Relaxed surfaces of TiTaAl2 (P4/mmm)

Miller indices refer to the conventional cell with roughly a = 4.0 Å, c = 4.1 Å. A slab's termination, or an adsorbate's site, needn't be the most stable one. Unless it was free, the lattice is the bulk crystal's, which may come from another functional.

A (100) slab (8 Al, 4 Ta and 4 Ti atoms), relaxed in r2SCAN with the first 8 atoms held:
16
Lattice="3.9815 0 0 0 4.0871 0 0 0 28.8353" pbc="T T F"
Ta 1.991 0 11.432
Al 0 2.044 11.432
Ti 0 0 13.422
Al 1.991 2.044 13.422
Ta 1.991 0 15.413
Al 0 2.044 15.413
Ti 0 0 17.404
Al 1.991 2.044 17.404
Al 0 2.044 7.43
Ta 1.991 0 7.515
Ti 0 0 9.436
Al 1.991 2.044 9.402
Ta 1.991 0 19.404
Al 0 2.044 19.437
Ti 0 0 21.351
Al 1.991 2.044 21.365

A (111) slab (14 Al, 7 Ta and 7 Ti atoms), relaxed in r2SCAN:
28
Lattice="5.6307 0 0 2.8154 4.963 0 0 0 28.8112" pbc="T T F"
Al 1.401 2.463 7.339
Al 4.229 2.463 7.339
Ti 2.815 4.942 7.504
Ta 2.815 0.001 7.587
Al 1.404 0.87 9.77
Al 4.226 0.87 9.77
Ta 2.815 3.346 9.753
Ti 5.631 3.358 9.774
Ti 2.815 1.767 12.086
Ta 5.631 1.76 12.09
Al 4.222 4.238 12.085
Al 7.039 4.238 12.085
Ta 2.815 0.172 14.406
Ti 5.631 0.172 14.406
Al 4.223 2.653 14.406
Al 7.038 2.653 14.406
Al 1.407 1.068 16.726
Al 4.224 1.068 16.726
Ta 2.815 3.547 16.721
Ti 5.631 3.539 16.725
Ti 2.815 1.948 19.037
Al 4.22 4.437 19.041
Al 7.042 4.437 19.041
Ta 5.631 1.961 19.058
Ta 2.815 0.343 21.224
Ti 5.631 0.365 21.307
Al 4.217 2.844 21.473
Al 7.045 2.844 21.473

A (211) slab (28 Al, 14 Ta and 14 Ti atoms), relaxed in r2SCAN:
56
Lattice="5.7059 0 0 -0.2987 13.9122 0 0 0 26.3268" pbc="T T F"
Al 1.338 0.007 7.553
Ta 3.919 13.878 7.719
Al 2.802 2.289 8.175
Ti 5.64 2.276 8.338
Al 2.586 9.331 8.323
Ti 5.507 9.213 8.372
Al 4.235 4.638 8.961
Al 4.038 11.533 9.078
Ta 1.147 11.564 9.102
Ta 1.404 4.52 9.178
Al -0.045 6.877 9.823
Ti 2.772 6.934 9.817
Al -0.269 13.847 9.967
Ti 2.594 13.836 9.974
Al 1.438 2.242 10.726
Ta 4.282 2.265 10.711
Al 1.305 9.209 10.705
Ta 4.178 9.217 10.701
Ti 0.015 4.565 11.498
Al 2.864 4.576 11.482
Al 2.671 11.504 11.55
Ti -0.161 11.519 11.586
Ta 1.426 6.866 12.311
Al 4.267 6.873 12.286
Ta 1.226 13.819 12.417
Al 4.074 13.83 12.394
Al 0.075 2.219 13.163
Ti 2.928 2.219 13.163
Al -0.075 9.175 13.163
Ti 2.778 9.175 13.163
Al 1.483 4.521 13.933
Ta 4.331 4.532 13.91
Al 1.289 11.478 14.04
Ta 4.13 11.484 14.016
Ti 0.012 6.832 14.741
Al 2.885 6.846 14.777
Ti -0.165 13.786 14.829
Al 2.692 13.775 14.845
Ta 1.573 2.173 15.616
Al 4.417 2.196 15.601
Ta 1.378 9.134 15.626
Al 4.252 9.142 15.622
Al 0.119 4.504 16.36
Ti 2.963 4.514 16.353
Ti 2.785 11.417 16.51
Al -0.104 11.474 16.504
Ta 4.152 13.83 17.149
Al 1.519 6.818 17.249
Ta 4.41 6.787 17.225
Al 1.322 13.713 17.366
Ti 0.215 2.163 17.989
Al 2.971 9.02 18.004
Ti 0.05 9.137 17.955
Al 3.054 2.15 18.152
Ta 1.637 4.473 18.608
Al 4.518 4.432 18.774

A (221) slab (32 Al, 16 Ta and 16 Ti atoms), relaxed in r2SCAN:
64
Lattice="5.6307 0 0 0 17.291 0 0 0 25.5476" pbc="T T F"
Al 1.399 1.384 7.562
Al 4.232 1.384 7.562
Ti 0 7.685 8.216
Ti 2.815 16.392 8.197
Ta 2.815 7.66 8.325
Ta 0 16.391 8.301
Al 1.408 5.291 8.685
Al 4.223 5.291 8.685
Al 1.401 13.93 8.666
Al 4.229 13.93 8.666
Ti 2.815 2.9 9.414
Ti 0 11.574 9.44
Ta 0 2.898 9.451
Ta 2.815 11.617 9.53
Al 1.416 9.223 10.096
Al 4.215 9.223 10.096
Al 1.409 0.541 10.168
Al 4.222 0.541 10.168
Ta 0 6.822 10.765
Ti 2.815 6.815 10.788
Ti 0 15.43 10.826
Ta 2.815 15.415 10.769
Al 1.402 4.41 11.41
Al 4.229 4.41 11.41
Al 1.406 13.054 11.424
Al 4.225 13.054 11.424
Ta 2.815 2.06 12.119
Ta 0 10.695 12.091
Ti 2.815 10.689 12.132
Ti 0 2.03 12.167
Al 1.412 8.296 12.759
Al 4.219 8.296 12.759
Al 1.412 16.921 12.789
Al 4.219 16.921 12.789
Ti 0 5.896 13.381
Ta 2.815 5.866 13.429
Ti 2.815 14.528 13.416
Ta 0 14.522 13.456
Al 1.402 3.516 14.138
Al 4.229 3.516 14.138
Al 1.406 12.163 14.124
Al 4.225 12.163 14.124
Ti 0 9.787 14.722
Ta 0 1.104 14.783
Ti 2.815 1.111 14.759
Ta 2.815 9.802 14.779
Al 1.409 7.385 15.38
Al 4.222 7.385 15.38
Al 1.416 15.994 15.452
Al 4.215 15.994 15.452
Ta 2.815 13.599 16.018
Ta 0 5.028 16.097
Ti 2.815 5.026 16.134
Ti 0 13.643 16.108
Al 1.408 2.635 16.863
Al 4.223 2.635 16.863
Al 1.401 11.287 16.882
Al 4.229 11.287 16.882
Ta 2.815 0.266 17.223
Ta 0 8.826 17.246
Ti 0 0.241 17.331
Ti 2.815 8.825 17.35
Al 1.399 6.542 17.986
Al 4.232 6.542 17.986
